Relaxed surfaces of Ga3Pt5 (Cmmm)

Miller indices refer to the conventional cell with roughly a = 8.1 Å, b = 7.5 Å, c = 4.0 Å. A slab's termination, or an adsorbate's site, needn't be the most stable one. Unless it was free, the lattice is the bulk crystal's, which may come from another functional.

A (110) slab (18 Ga and 30 Pt atoms), relaxed in r2SCAN with the first 24 atoms held:
48
Lattice="6.7679 0 0 2.1164 6.4285 0 0 0 30.6328" pbc="T T F"
Pt 0.444 0.321 11.417
Pt 2.665 1.928 11.417
Pt 4.886 3.535 11.417
Pt 7.107 5.142 11.417
Ga 4.835 1.05 12.581
Ga 2.509 4.264 12.581
Pt 7.049 2.652 13.028
Pt 4.723 5.866 13.028
Ga 0.592 0.428 14.153
Pt 2.813 2.035 14.153
Ga 5.034 3.642 14.153
Pt 7.255 5.249 14.153
Pt 5.344 1.418 15.278
Pt 3.018 4.633 15.278
Ga 7.558 3.02 15.725
Ga 5.232 6.234 15.725
Pt 0.739 0.535 16.888
Pt 2.96 2.142 16.888
Pt 5.182 3.749 16.888
Pt 7.403 5.356 16.888
Ga 5.131 1.264 18.052
Ga 2.805 4.478 18.052
Pt 7.345 2.866 18.499
Pt 5.019 6.08 18.499
Ga 4.389 0.727 7.426
Pt 6.533 2.278 7.819
Pt 4.535 5.73 7.857
Ga 4.397 3.348 8.325
Ga 2.23 6.343 8.325
Pt 2.39 1.902 8.648
Pt 6.996 4.89 8.648
Pt 2.704 4.405 9.877
Pt 4.958 1.139 9.953
Ga 7.184 2.75 10.246
Ga 4.869 5.972 10.296
Pt 3.249 2.247 19.568
Pt 7.593 5.597 19.568
Ga 1.073 0.83 19.813
Ga 5.566 3.974 19.813
Pt 3.286 4.826 20.534
Pt 5.63 1.625 20.981
Pt 3.138 2.643 22.237
Pt 7.934 5.369 22.237
Pt 1.287 0.58 22.3
Pt 5.396 4.256 22.3
Ga 3.795 0.298 22.401
Ga 7.42 2.921 22.528
Ga 3.232 4.787 23.461

A (110) slab (9 Ga and 15 Pt atoms), relaxed in r2SCAN with the first 10 atoms held:
24
Lattice="3.9674 0 0 0 5.4831 0 0 0 30.1855" pbc="T T F"
Ga 1.984 4.533 12.134
Pt 1.984 1.782 12.581
Ga 0 0.73 13.706
Pt 0 3.472 13.706
Pt 1.984 5.161 14.83
Ga 1.984 2.41 15.278
Pt 0 0.913 16.441
Pt 0 3.654 16.441
Ga 1.984 4.898 17.605
Pt 1.984 2.147 18.052
Pt 1.984 1.295 7.51
Ga 0 5.346 7.864
Pt 0 2.937 8.273
Pt 1.984 4.617 9.456
Ga 1.984 1.922 9.85
Pt 0 0.455 11.024
Pt 0 3.196 11.007
Pt 0 3.948 19.127
Ga 0 1.433 19.412
Pt 1.984 0.032 20.221
Pt 0 1.293 21.95
Pt 0 4.094 21.852
Ga 1.984 2.698 22.298
Ga 1.984 5.401 22.819

A (221) slab (15 Ga and 25 Pt atoms), relaxed in r2SCAN:
40
Lattice="5.4831 0 0 0.3651 9.6381 0 0 0 23.6284" pbc="T T F"
Ga 5.545 3.145 7.137
Ga 1.916 5.79 7.161
Ga 3.912 0.742 7.287
Pt 1.054 0.834 7.318
Pt 2.816 3.221 7.323
Pt 3.153 8.149 7.347
Pt 0.412 7.886 7.449
Pt 4.494 5.407 7.519
Pt 1.109 4.225 9.357
Ga 1.754 8.992 9.394
Ga 5.539 6.501 9.524
Pt 2.59 1.693 9.576
Pt 2.86 6.508 9.584
Pt 5.312 1.739 9.674
Ga 3.859 3.984 9.685
Pt 4.439 8.824 9.796
Ga 1.298 2.686 11.633
Pt 1.103 7.505 11.561
Pt 2.376 0.161 11.814
Ga 5.118 0.161 11.814
Pt 2.559 4.98 11.814
Pt 5.301 4.98 11.814
Ga 3.821 7.274 11.995
Pt 4.015 2.454 12.067
Pt 0.679 1.136 13.833
Ga 1.259 5.976 13.943
Pt 2.258 3.451 14.044
Pt 5.289 8.221 13.954
Ga 5.062 3.459 14.104
Pt 2.528 8.267 14.052
Ga 3.364 0.968 14.234
Pt 4.009 5.734 14.272
Pt 0.624 4.553 16.109
Pt 4.706 2.073 16.179
Pt 1.965 1.811 16.281
Pt 2.302 6.739 16.305
Pt 4.064 9.126 16.31
Ga 1.206 9.218 16.341
Ga 3.202 4.17 16.468
Ga 5.057 6.815 16.491

A (100) slab (18 Ga and 30 Pt atoms), relaxed in r2SCAN:
48
Lattice="7.4917 0 0 0 7.9349 0 0 0 26.2324" pbc="T T F"
Pt 1.519 0 7.321
Pt 5.973 0 7.321
Ga 0 1.986 7.418
Ga 0 5.949 7.418
Ga 3.746 0 8.429
Pt 0 3.967 8.837
Ga 3.746 3.967 8.764
Pt 2.187 2.03 9.139
Pt 5.305 2.03 9.139
Pt 2.187 5.905 9.139
Pt 5.305 5.905 9.139
Pt 0 0 9.509
Ga 0 2.091 10.841
Ga 0 5.844 10.841
Pt 1.723 3.967 11.103
Pt 5.769 3.967 11.103
Pt 2.066 0 11.195
Pt 5.425 0 11.195
Ga 3.746 1.981 11.267
Ga 3.746 5.954 11.267
Pt 3.746 3.967 12.893
Ga 0 0 12.982
Pt 1.579 1.984 13.116
Pt 5.913 1.984 13.116
Pt 1.579 5.951 13.116
Pt 5.913 5.951 13.116
Pt 3.746 0 13.339
Ga 0 3.967 13.25
Ga 3.746 1.986 14.966
Pt 2.066 3.967 15.038
Pt 5.425 3.967 15.038
Ga 3.746 5.949 14.966
Pt 1.723 0 15.13
Pt 5.769 0 15.13
Ga 0 1.877 15.391
Ga 0 6.058 15.391
Pt 0 3.967 16.723
Pt 2.187 1.938 17.093
Pt 5.305 1.938 17.093
Pt 2.187 5.997 17.093
Pt 5.305 5.997 17.093
Pt 0 0 17.395
Ga 3.746 0 17.468
Ga 3.746 3.967 17.803
Ga 0 1.982 18.815
Ga 0 5.953 18.815
Pt 1.519 3.967 18.912
Pt 5.973 3.967 18.912

A (310) slab (30 Ga and 50 Pt atoms), relaxed in r2SCAN:
80
Lattice="7.9349 0 0 0 11.9296 0 0 0 26.7928" pbc="T T F"
Pt 0 1.144 7.365
Pt 3.967 7.006 7.366
Ga 3.967 9.525 7.87
Ga 2.273 1.791 7.994
Ga 5.661 1.791 7.994
Ga 2.022 5.451 7.97
Ga 5.913 5.451 7.97
Ga 0 9.435 8.059
Pt 1.958 11.031 8.095
Pt 5.977 11.031 8.095
Pt 0 3.791 8.236
Pt 3.967 3.597 8.432
Pt 1.983 8.229 8.969
Pt 5.952 8.229 8.969
Pt 3.967 0.518 9.431
Pt 0 6.201 9.456
Pt 0 0.162 9.705
Pt 3.967 6.125 9.796
Pt 1.943 4.177 10.331
Pt 5.992 4.177 10.331
Ga 0 2.573 10.533
Ga 1.983 10.368 10.51
Ga 5.952 10.368 10.51
Ga 3.967 2.633 10.799
Pt 0 8.511 11.019
Pt 3.967 8.544 11.047
Ga 1.915 6.733 11.21
Ga 6.02 6.733 11.21
Pt 1.962 1.216 11.426
Pt 5.973 1.216 11.426
Pt 3.967 11.123 11.913
Pt 3.967 4.873 12.129
Pt 0 11.051 12.102
Pt 0 4.873 12.17
Ga 1.951 3.371 13.045
Ga 5.984 3.371 13.045
Pt 1.968 9.102 13.041
Pt 5.967 9.102 13.041
Pt 0 1.59 13.42
Pt 3.967 1.601 13.373
Ga 0 7.545 13.41
Ga 3.967 7.576 13.383
Ga 2.016 11.749 13.748
Ga 5.918 11.749 13.748
Pt 1.999 6.019 13.751
Pt 5.936 6.019 13.751
Pt 3.967 10.248 14.623
Pt 3.967 4.069 14.69
Pt 0 10.248 14.663
Pt 0 3.998 14.879
Pt 2.005 1.976 15.366
Pt 5.93 1.976 15.366
Ga 2.053 8.388 15.583
Ga 5.882 8.388 15.583
Pt 0 6.576 15.746
Pt 3.967 6.61 15.774
Ga 0 0.558 15.994
Ga 3.967 0.618 16.26
Ga 1.985 4.753 16.283
Ga 5.95 4.753 16.283
Pt 2.025 10.944 16.462
Pt 5.91 10.944 16.462
Pt 0 8.996 16.997
Pt 3.967 3.029 17.087
Pt 3.967 8.92 17.337
Pt 0 2.674 17.362
Pt 1.985 6.892 17.823
Pt 5.95 6.892 17.823
Pt 0 11.524 18.361
Pt 3.967 11.33 18.557
Pt 2.009 4.09 18.698
Pt 5.926 4.09 18.698
Ga 3.967 5.686 18.734
Ga 1.694 1.401 18.798
Ga 6.241 1.401 18.798
Ga 1.945 9.67 18.823
Ga 5.989 9.67 18.823
Ga 0 5.596 18.923
Pt 3.967 2.047 19.428
Pt 0 8.115 19.427

A (111) slab (24 Ga and 40 Pt atoms), relaxed in r2SCAN:
64
Lattice="5.4831 0 0 0.7301 13.5162 0 0 0 27.0672" pbc="T T F"
Ga 5.474 0.19 7.308
Pt 2.789 0.5 7.61
Ga 1.729 2.776 7.602
Pt 4.638 2.487 7.791
Ga 1.85 9.4 8.024
Pt 4.796 9.132 8.287
Ga 4.325 6.744 8.589
Pt 3.239 11.428 8.63
Pt 5.967 11.568 8.595
Pt 3.067 4.642 8.685
Pt 0.381 4.707 8.776
Pt 1.632 7.115 9.216
Pt 1.054 0.212 9.673
Ga 4.607 13.361 9.843
Ga 5.516 2.453 10.112
Pt 2.878 2.246 10.225
Pt 3.042 9.253 10.387
Ga 5.802 8.867 10.485
Ga 1.802 4.827 10.914
Ga 2.069 11.527 10.999
Pt 4.374 4.42 11.266
Pt 4.917 11.13 11.295
Pt 3.106 6.932 11.774
Pt 5.823 6.735 11.905
Pt 2.62 0.121 12.102
Pt 5.361 0.1 12.171
Pt 1.114 2.664 12.401
Ga 3.83 2.282 12.709
Pt 1.415 9.265 12.688
Ga 4.112 8.989 12.947
Ga 5.475 4.648 13.491
Pt 2.714 4.764 13.531
Pt 3.134 11.311 13.536
Ga 5.857 11.426 13.576
Ga 1.736 7.086 14.12
Ga 1.288 0.276 14.358
Pt 4.433 6.81 14.379
Pt 4.735 13.41 14.667
Pt 5.24 2.458 14.896
Pt 2.498 2.437 14.965
Pt 5.508 9.34 15.162
Pt 2.742 9.143 15.293
Pt 0.931 4.945 15.772
Pt 1.474 11.655 15.801
Ga 3.779 4.547 16.068
Ga 4.046 11.248 16.153
Ga 5.529 7.208 16.582
Pt 2.807 6.821 16.681
Pt 2.24 0.313 16.843
Ga 5.085 0.106 16.956
Ga 1.241 2.714 17.224
Pt 4.064 2.346 17.394
Pt 4.216 8.96 17.851
Pt 5.467 11.367 18.291
Pt 2.609 4.647 18.437
Pt 2.781 11.433 18.382
Pt 5.364 4.507 18.472
Ga 1.523 9.33 18.478
Pt 1.052 6.942 18.78
Ga 3.998 6.675 19.044
Pt 0.48 0.071 19.276
Pt 2.329 2.059 19.457
Ga 4.119 13.299 19.465
Ga 5.127 2.369 19.76

A (131) slab (18 Ga and 30 Pt atoms), relaxed in r2SCAN with the first 18 atoms held:
48
Lattice="6.7679 0 0 2.4122 8.6055 0 0 0 26.2848" pbc="T T F"
Ga 6.064 0.8 11.001
Pt 4.248 5.279 11.197
Ga 6.263 3.8 11.435
Pt 4.085 8.103 11.435
Pt 1.51 2.32 11.674
Ga 6.461 6.8 11.87
Pt 3.894 0.738 12.457
Pt 1.716 5.04 12.457
Ga 3.739 3.281 13.044
Pt 8.69 7.76 13.24
Pt 6.115 1.978 13.479
Ga 3.937 6.281 13.479
Pt 5.952 4.801 13.717
Ga 1.723 0.676 13.914
Pt 1.568 3.219 14.501
Pt 6.158 7.521 14.501
Ga 8.181 5.762 15.088
Pt 3.952 1.636 15.284
Pt 2.574 0.306 7.252
Ga 4.014 6.721 7.48
Ga 6.812 7.268 7.498
Pt 2.099 2.938 7.728
Ga 4.542 1.849 7.819
Pt 1.877 5.68 7.832
Pt 6.489 0.032 8.294
Pt 4.272 4.393 8.378
Pt 6.501 2.74 9.12
Ga 1.807 1.121 9.445
Pt 6.41 5.571 9.483
Pt 6.408 8.417 9.789
Ga 2.065 4.278 9.918
Pt 8.68 6.865 10.443
Pt 4.071 2.575 10.483
Pt 3.771 4.492 15.481
Ga 5.865 0.057 15.585
Pt 3.707 7.318 15.733
Ga 6.104 3.121 15.859
Pt 1.392 1.364 16.466
Pt 5.931 5.798 16.619
Pt 1.58 4.048 17.354
Pt 8.282 6.795 17.465
Ga 3.494 2.481 17.665
Pt 5.454 0.903 17.876
Ga 3.716 5.563 17.983
Pt 5.59 3.672 18.23
Ga 6.037 7.824 18.172
Pt 3.637 8.191 18.448
Ga 0.696 2.092 18.868

A (201) slab (24 Ga and 40 Pt atoms), relaxed in r2SCAN:
64
Lattice="7.4917 0 0 0 11.2736 0 0 0 25.4931" pbc="T T F"
Ga 3.746 8.846 7.214
Ga 3.746 5.533 7.458
Ga 0 11.188 7.528
Pt 0 8.586 7.657
Ga 3.746 2.831 7.963
Pt 2.206 7.249 8.424
Pt 5.286 7.249 8.424
Pt 2.11 10.116 8.494
Pt 5.382 10.116 8.494
Pt 1.67 1.628 8.567
Pt 5.822 1.628 8.567
Pt 1.818 4.393 8.631
Pt 5.674 4.393 8.631
Ga 0 6.121 9.005
Ga 3.746 0.44 9.533
Ga 0 3.01 9.898
Ga 0 8.839 10.052
Pt 0 0.138 10.182
Pt 3.746 5.71 10.202
Ga 3.746 8.274 10.302
Pt 1.439 7.002 11.235
Pt 6.053 7.002 11.235
Pt 1.988 9.821 11.29
Pt 5.503 9.821 11.29
Pt 2.258 1.338 11.399
Pt 5.234 1.338 11.399
Pt 1.832 4.225 11.387
Pt 5.659 4.225 11.387
Pt 0 2.595 12.533
Ga 3.746 2.975 12.49
Ga 0 0.011 12.675
Ga 3.746 5.841 12.718
Ga 0 5.277 12.775
Ga 3.746 11.107 12.818
Ga 0 8.143 13.003
Pt 3.746 8.523 12.96
Pt 1.914 6.893 14.106
Pt 5.578 6.893 14.106
Pt 1.488 9.779 14.095
Pt 6.004 9.779 14.095
Pt 1.758 1.297 14.203
Pt 5.734 1.297 14.203
Pt 2.307 4.116 14.258
Pt 5.185 4.116 14.258
Ga 0 2.844 15.191
Pt 0 5.408 15.291
Pt 3.746 10.98 15.311
Ga 3.746 2.279 15.441
Ga 3.746 8.108 15.595
Ga 0 10.677 15.961
Ga 3.746 4.997 16.488
Pt 1.928 6.725 16.862
Pt 5.564 6.725 16.862
Pt 2.076 9.49 16.926
Pt 5.415 9.49 16.926
Pt 1.636 1.002 16.999
Pt 5.856 1.002 16.999
Pt 1.54 3.869 17.07
Pt 5.952 3.869 17.07
Ga 0 8.287 17.53
Pt 3.746 2.532 17.836
Ga 0 5.585 18.035
Ga 3.746 11.204 17.965
Ga 0 2.272 18.279
